Relaxed structures from a DFT study of a free-standing 0.73 nm thick (010) film of TiSi (Pnma); 4 atomic layers

They can include metastable forms, forms that only their symmetry keeps from distorting, and reference structures, such as a clean host or a free molecule. Many lattices were held, and may come from another functional.

A film (8 Si and 8 Ti atoms), relaxed in PBEsol:
16
Lattice="4.9922 0 0 0 6.5106 0 0 0 20.4" pbc="T T F"
Si 0.525 3.021 7.394
Si 1.971 6.277 7.394
Ti 3.042 2.147 7.673
Ti 4.447 5.402 7.673
Ti 0.635 1.165 9.236
Ti 1.861 4.42 9.236
Si 3.227 0.294 9.325
Si 4.262 3.549 9.325
Si 0.731 2.962 11.075
Si 1.765 6.217 11.075
Ti 3.131 2.09 11.164
Ti 4.358 5.346 11.164
Ti 0.546 1.109 12.727
Ti 1.95 4.364 12.727
Si 3.021 0.234 13.006
Si 4.467 3.489 13.006

A film (8 Si and 8 Ti atoms), relaxed in r2SCAN:
16
Lattice="4.9922 0 0 0 6.5106 0 0 0 20.4" pbc="T T F"
Si 0.513 3.02 7.373
Si 1.983 6.276 7.373
Ti 3.031 2.147 7.652
Ti 4.457 5.403 7.652
Ti 0.635 1.169 9.23
Ti 1.862 4.424 9.23
Si 3.22 0.29 9.317
Si 4.268 3.545 9.317
Si 0.724 2.965 11.083
Si 1.772 6.221 11.083
Ti 3.131 2.087 11.17
Ti 4.358 5.342 11.17
Ti 0.535 1.108 12.748
Ti 1.961 4.363 12.748
Si 3.009 0.235 13.027
Si 4.479 3.49 13.027
